Relaxed structures from a DFT study of interstitial Zn in SiC (P63mc); 4H polytype

They can include metastable forms, forms that only their symmetry keeps from distorting, and reference structures, such as a clean host or a free molecule. Many lattices were held, and may come from another functional.

A supercell with the defect (36 C, 36 Si and 1 Zn atoms, charge +2), relaxed in r2SCAN:
73
Lattice="9.228 0 0 4.614 7.9917 0 0 0 10.0714" pbc="T T T"
Si 9.233 5.33 0
Si 12.299 5.331 -0.001
Si 10.766 7.986 -0.001
Zn 1.538 0.888 1.256
C 6.152 0.003 1.886
C 4.637 2.677 1.885
C 7.667 2.677 1.885
C 10.766 2.719 1.91
C 3.078 5.326 1.886
C 6.152 5.301 1.885
C 9.225 5.326 1.886
C 7.738 7.964 1.91
C 13.794 7.964 1.91
Si 6.152 1.774 2.531
Si 4.612 4.441 2.531
Si 7.691 4.441 2.531
Si 10.766 4.475 2.535
Si 9.259 7.086 2.535
Si 12.273 7.086 2.535
Si 3.186 1.839 2.623
Si 9.118 1.839 2.623
Si 6.152 6.977 2.623
C 6.152 1.776 4.417
C 4.614 4.439 4.417
C 7.69 4.44 4.417
C 10.766 4.443 4.412
C 9.231 7.102 4.412
C 12.3 7.101 4.412
C 3.084 1.78 4.457
C 9.22 1.78 4.457
C 6.152 7.094 4.457
Si 6.152 -0.001 5.038
Si 10.766 2.68 5.049
Si 3.075 5.328 5.038
Si 9.228 5.328 5.038
Si 7.704 7.983 5.049
Si 13.828 7.983 5.049
Si 4.63 2.673 5.06
Si 7.673 2.673 5.06
Si 6.152 5.308 5.06
C 4.621 2.668 6.932
C 7.683 2.668 6.932
C 10.766 2.671 6.927
C 6.152 5.319 6.932
C 9.23 5.329 6.916
C 12.301 5.329 6.916
C 7.696 7.988 6.927
C 10.766 7.989 6.916
C 13.836 7.988 6.927
Si 1.538 0.888 7.5
Si 4.626 0.892 7.533
Si 7.677 0.892 7.533
Si 3.086 3.56 7.533
Si 9.218 3.56 7.533
Si 4.611 6.202 7.533
Si 7.692 6.202 7.533
Si 10.766 6.216 7.546
Si 6.152 3.552 7.565
C 1.538 0.888 9.38
C 4.642 0.899 9.429
C 7.662 0.899 9.429
C 3.1 3.57 9.429
C 9.204 3.57 9.429
C 4.61 6.186 9.429
C 7.694 6.186 9.429
C 10.766 6.216 9.445
C 6.152 3.552 9.457
Si 10.766 2.789 9.963
Si 7.798 7.929 9.963
Si 13.733 7.929 9.963
Si 4.62 2.667 10.069
Si 7.684 2.667 10.069
Si 6.152 5.321 10.069

A supercell with the defect (128 C, 128 Si and 1 Zn atoms, charge +2), relaxed in r2SCAN:
257
Lattice="12.304 0 0 6.152 10.6556 0 0 0 20.1428" pbc="T T T"
Zn 1.54 0.89 1.256
C 6.157 0.002 1.886
C 9.224 0.002 1.886
C 4.644 2.681 1.884
C 7.689 2.666 1.885
C 10.733 2.683 1.884
C 13.839 2.726 1.909
C 3.08 5.332 1.886
C 6.154 5.326 1.885
C 9.225 5.326 1.885
C 12.299 5.332 1.886
C 4.614 7.987 1.886
C 7.69 7.953 1.884
C 10.767 7.985 1.886
C 13.842 7.992 1.887
C 9.278 10.621 1.909
C 18.407 10.626 1.909
Si 6.173 1.776 2.529
Si 9.207 1.777 2.529
Si 7.69 4.44 2.526
Si 4.625 4.458 2.529
Si 10.756 4.459 2.529
Si 13.843 4.49 2.539
Si 6.142 7.085 2.529
Si 9.239 7.085 2.529
Si 12.309 7.107 2.527
Si 15.378 7.107 2.527
Si 10.809 9.744 2.539
Si 16.879 9.745 2.538
Si 13.843 9.765 2.526
Si 3.192 1.843 2.623
Si 12.188 1.846 2.623
Si 7.692 9.632 2.623
C 6.155 1.778 4.418
C 9.229 1.779 4.418
C 4.617 4.442 4.418
C 7.692 4.442 4.415
C 10.767 4.443 4.418
C 13.844 4.447 4.419
C 6.154 7.104 4.418
C 9.23 7.104 4.418
C 12.307 7.106 4.415
C 15.382 7.106 4.415
C 10.773 9.767 4.419
C 13.844 9.77 4.415
C 16.916 9.767 4.418
C 3.086 1.783 4.458
C 12.297 1.783 4.457
C 7.692 9.758 4.457
Si 13.843 7.993 5.047
Si 6.159 0.002 5.051
Si 9.224 0.002 5.051
Si 4.635 2.676 5.072
Si 7.691 2.668 5.05
Si 10.747 2.677 5.072
Si 13.843 2.681 5.066
Si 3.081 5.334 5.051
Si 6.155 5.327 5.05
Si 9.226 5.327 5.05
Si 12.302 5.334 5.051
Si 4.613 7.988 5.051
Si 7.691 7.969 5.072
Si 10.77 7.987 5.051
Si 9.243 10.648 5.066
Si 18.444 10.649 5.066
C -0.001 -0.001 6.935
C 3.078 -0.001 6.935
C 6.153 0.001 6.929
C 9.228 0.001 6.929
C 4.618 2.666 6.94
C 7.69 2.665 6.93
C 10.762 2.667 6.94
C 13.842 2.667 6.935
C 3.077 5.329 6.929
C 6.153 5.328 6.93
C 9.228 5.328 6.93
C 12.304 5.329 6.929
C 4.614 7.991 6.929
C 7.69 7.987 6.94
C 10.766 7.991 6.929
C 13.842 7.992 6.926
Si 1.537 0.887 7.567
Si 4.617 0.887 7.569
Si 7.689 0.888 7.564
Si 10.762 0.887 7.568
Si 3.077 3.555 7.569
Si 6.155 3.553 7.57
Si 9.223 3.553 7.57
Si 12.301 3.555 7.569
Si 4.614 6.215 7.564
Si 7.689 6.211 7.57
Si 10.765 6.215 7.564
Si 13.841 6.217 7.562
Si 6.149 8.876 7.568
Si 9.229 8.876 7.569
Si 12.304 8.879 7.562
Si 15.379 8.879 7.562
C 13.84 6.214 9.45
C 12.302 8.878 9.45
C 15.378 8.878 9.45
C 1.536 0.886 9.452
C 4.613 0.886 9.453
C 7.688 0.887 9.451
C 10.764 0.886 9.453
C 3.074 3.551 9.454
C 6.151 3.551 9.455
C 9.225 3.551 9.455
C 12.302 3.551 9.454
C 4.613 6.214 9.451
C 7.688 6.213 9.455
C 10.763 6.214 9.451
C 6.15 8.878 9.453
C 9.226 8.877 9.453
Si 1.537 2.664 10.075
Si 4.614 2.663 10.076
Si 7.689 2.663 10.077
Si 10.764 2.663 10.076
Si 3.075 5.328 10.074
Si 6.151 5.327 10.077
Si 9.227 5.327 10.077
Si 12.303 5.328 10.074
Si 4.612 7.99 10.074
Si 7.689 7.99 10.076
Si 10.766 7.99 10.074
Si 13.841 7.991 10.072
Si 6.151 10.654 10.075
Si 9.228 10.654 10.075
Si 12.304 10.654 10.074
Si 15.378 10.654 10.074
C 0 0 11.96
C 3.076 0 11.96
C 6.152 0 11.959
C 9.227 0 11.959
C 1.538 2.664 11.96
C 4.614 2.664 11.961
C 7.69 2.664 11.961
C 10.765 2.664 11.961
C 3.076 5.328 11.959
C 6.152 5.328 11.961
C 9.228 5.328 11.961
C 12.304 5.328 11.959
C 4.613 7.991 11.959
C 7.69 7.991 11.96
C 10.766 7.991 11.959
C 13.842 7.992 11.957
Si 3.077 1.777 12.584
Si 6.153 1.776 12.585
Si 9.228 1.776 12.585
Si 12.304 1.777 12.584
Si 4.615 4.441 12.585
Si 7.691 4.44 12.587
Si 10.767 4.441 12.585
Si 13.843 4.442 12.583
Si 6.152 7.104 12.585
Si 9.229 7.104 12.585
Si 12.306 7.105 12.583
Si 15.38 7.105 12.584
Si 7.691 9.768 12.584
Si 10.768 9.768 12.583
Si 13.843 9.767 12.584
Si 16.918 9.768 12.583
C 3.078 1.778 14.48
C 6.155 1.777 14.48
C 9.229 1.777 14.48
C 12.305 1.778 14.48
C 4.616 4.443 14.48
C 7.692 4.441 14.482
C 10.768 4.443 14.48
C 13.844 4.444 14.478
C 6.153 7.105 14.48
C 9.231 7.105 14.48
C 12.308 7.106 14.477
C 15.381 7.106 14.477
C 7.692 9.769 14.48
C 10.77 9.768 14.478
C 13.844 9.768 14.477
C 16.918 9.768 14.478
Si 6.156 -0.001 15.092
Si 9.226 -0.001 15.092
Si 4.618 2.666 15.09
Si 7.691 2.665 15.097
Si 10.764 2.667 15.09
Si 13.843 2.669 15.086
Si 6.153 5.328 15.097
Si 9.229 5.328 15.097
Si 12.305 5.332 15.092
Si 15.381 5.332 15.092
Si 4.612 7.991 15.092
Si 7.691 7.989 15.089
Si 10.77 7.991 15.092
Si 13.843 7.993 15.096
Si 9.232 10.654 15.086
Si 18.453 10.654 15.086
C 4.618 2.666 16.983
C 7.69 2.664 16.991
C 10.761 2.667 16.983
C 13.842 2.671 16.986
C 6.152 5.328 16.991
C 9.228 5.328 16.991
C 12.304 5.333 16.984
C 15.38 5.333 16.984
C 7.69 7.986 16.983
C 10.771 7.989 16.984
C 13.842 7.992 16.99
C 16.914 7.989 16.985
C 9.234 10.652 16.986
C 12.309 10.653 16.985
C 15.376 10.653 16.985
C 18.451 10.653 16.986
Si 1.538 0.888 17.558
Si 4.628 0.892 17.59
Si 7.689 0.888 17.612
Si 10.751 0.893 17.59
Si 3.087 3.562 17.59
Si 6.155 3.553 17.614
Si 9.223 3.553 17.614
Si 12.291 3.562 17.59
Si 4.614 6.215 17.612
Si 7.689 6.21 17.613
Si 10.764 6.215 17.612
Si 13.841 6.218 17.613
Si 6.149 8.864 17.59
Si 9.23 8.863 17.59
Si 12.305 8.878 17.613
Si 15.378 8.878 17.613
C 1.536 0.886 19.448
C 4.646 0.896 19.495
C 7.688 0.889 19.513
C 10.73 0.897 19.495
C 3.099 3.575 19.495
C 6.151 3.551 19.515
C 9.223 3.551 19.514
C 12.274 3.576 19.495
C 4.614 6.213 19.513
C 7.688 6.21 19.514
C 10.761 6.212 19.513
C 13.84 6.215 19.515
C 6.143 8.843 19.495
C 9.234 8.841 19.494
C 12.303 8.877 19.515
C 15.378 8.878 19.515
Si 13.839 2.797 20.03
Si 9.341 10.586 20.03
Si 18.342 10.589 20.031
Si 4.624 2.67 20.134
Si 7.688 2.664 20.139
Si 10.752 2.671 20.133
Si 6.151 5.326 20.139
Si 9.226 5.326 20.138
Si 12.296 5.349 20.139
Si 15.385 5.348 20.139
Si 7.689 7.975 20.133
Si 10.781 7.974 20.139
Si 13.841 7.991 20.14
Si 16.902 7.975 20.139
Si 12.325 10.65 20.139
Si 15.358 10.65 20.139

A supercell with the defect (36 C, 36 Si and 1 Zn atoms, charge +2), relaxed in HSE06 with r2SCAN's correction to the forces for the k-mesh:
73
Lattice="9.2062 0 0 4.6031 7.9728 0 0 0 10.0483" pbc="T T T"
Zn 1.534 0.886 1.251
C 6.137 0.002 1.88
C 4.626 2.67 1.879
C 7.648 2.67 1.879
C 10.74 2.712 1.905
C 3.071 5.313 1.88
C 6.137 5.288 1.879
C 9.203 5.313 1.88
C 7.719 7.945 1.905
C 13.761 7.944 1.905
Si 6.14 1.772 2.524
Si 4.604 4.432 2.524
Si 7.676 4.432 2.524
Si 10.743 4.466 2.528
Si 9.239 7.071 2.528
Si 12.247 7.071 2.528
Si 3.182 1.837 2.617
Si 9.098 1.837 2.617
Si 6.14 6.961 2.617
C 3.083 1.782 4.448
C 6.144 1.778 4.405
C 9.204 1.782 4.448
C 4.609 4.435 4.405
C 7.678 4.435 4.405
C 10.747 4.439 4.401
C 6.144 7.084 4.448
C 9.216 7.091 4.401
C 12.278 7.091 4.401
Si 6.14 0.002 5.025
Si 4.623 2.671 5.047
Si 7.658 2.671 5.047
Si 10.743 2.678 5.037
Si 3.071 5.319 5.025
Si 6.14 5.299 5.047
Si 9.21 5.319 5.025
Si 7.689 7.968 5.037
Si 13.798 7.968 5.037
C 4.611 2.662 6.915
C 7.665 2.662 6.915
C 10.741 2.665 6.912
C 6.138 5.307 6.915
C 9.209 5.317 6.899
C 12.273 5.317 6.899
C 7.679 7.969 6.911
C 10.741 7.97 6.899
C 13.803 7.969 6.911
Si 1.532 0.883 7.482
Si 4.614 0.888 7.515
Si 7.657 0.888 7.515
Si 3.077 3.55 7.515
Si 6.135 3.541 7.548
Si 9.194 3.55 7.515
Si 4.598 6.185 7.515
Si 7.672 6.185 7.515
Si 10.738 6.199 7.528
C 1.528 0.881 9.357
C 4.626 0.893 9.405
C 7.637 0.893 9.405
C 6.131 3.538 9.434
C 3.087 3.557 9.405
C 9.175 3.557 9.405
C 4.593 6.165 9.405
C 7.669 6.165 9.405
C 10.734 6.196 9.422
Si 10.737 2.782 9.937
Si 7.778 7.907 9.937
Si 13.697 7.907 9.937
Si 4.606 2.659 10.045
Si 7.663 2.659 10.045
Si 6.134 5.306 10.045
Si 9.208 5.316 10.047
Si 12.267 5.316 10.047
Si 10.737 7.965 10.047

A supercell with the defect (36 C, 36 Si and 1 Zn atoms, charge +2), relaxed in PBEsol with r2SCAN's correction to the forces for the k-mesh:
73
Lattice="9.2371 0 0 4.6185 7.9995 0 0 0 10.0796" pbc="T T T"
Zn 1.539 0.888 1.255
C 6.158 0.002 1.886
C 4.643 2.68 1.884
C 7.673 2.68 1.884
C 10.776 2.719 1.911
C 3.082 5.33 1.886
C 6.158 5.304 1.884
C 9.234 5.331 1.886
C 7.744 7.972 1.911
C 13.809 7.971 1.911
Si 6.161 1.777 2.532
Si 4.619 4.447 2.532
Si 7.702 4.447 2.532
Si 10.779 4.481 2.536
Si 9.27 7.095 2.536
Si 12.288 7.094 2.536
Si 3.192 1.843 2.625
Si 9.129 1.843 2.625
Si 6.161 6.985 2.625
C 6.165 1.784 4.419
C 4.625 4.45 4.419
C 7.704 4.45 4.419
C 10.783 4.454 4.415
C 9.247 7.115 4.415
C 12.319 7.115 4.415
C 3.093 1.788 4.463
C 9.236 1.788 4.463
C 6.165 7.108 4.463
Si 6.161 0.003 5.04
Si 3.082 5.337 5.04
Si 9.241 5.337 5.04
Si 4.639 2.68 5.063
Si 7.684 2.68 5.063
Si 10.78 2.687 5.053
Si 6.161 5.317 5.063
Si 7.715 7.995 5.053
Si 13.844 7.995 5.053
C 4.627 2.671 6.937
C 7.691 2.671 6.937
C 10.777 2.674 6.934
C 6.159 5.324 6.937
C 9.241 5.334 6.921
C 12.314 5.334 6.921
C 7.705 7.995 6.934
C 10.777 7.996 6.921
C 13.849 7.995 6.934
Si 1.538 0.886 7.505
Si 4.63 0.891 7.538
Si 7.683 0.891 7.538
Si 3.087 3.562 7.538
Si 9.225 3.562 7.538
Si 4.614 6.206 7.538
Si 7.698 6.206 7.538
Si 6.156 3.553 7.571
Si 10.775 6.219 7.551
C 1.533 0.884 9.387
C 4.642 0.897 9.434
C 7.661 0.897 9.435
C 3.098 3.569 9.435
C 9.204 3.569 9.435
C 4.608 6.184 9.435
C 7.694 6.184 9.435
C 6.151 3.55 9.463
C 10.77 6.217 9.451
Si 10.773 2.79 9.969
Si 7.803 7.934 9.969
Si 13.743 7.934 9.969
Si 4.621 2.668 10.076
Si 7.688 2.668 10.076
Si 6.154 5.324 10.076
Si 9.239 5.334 10.078
Si 12.307 5.334 10.078
Si 10.773 7.991 10.078
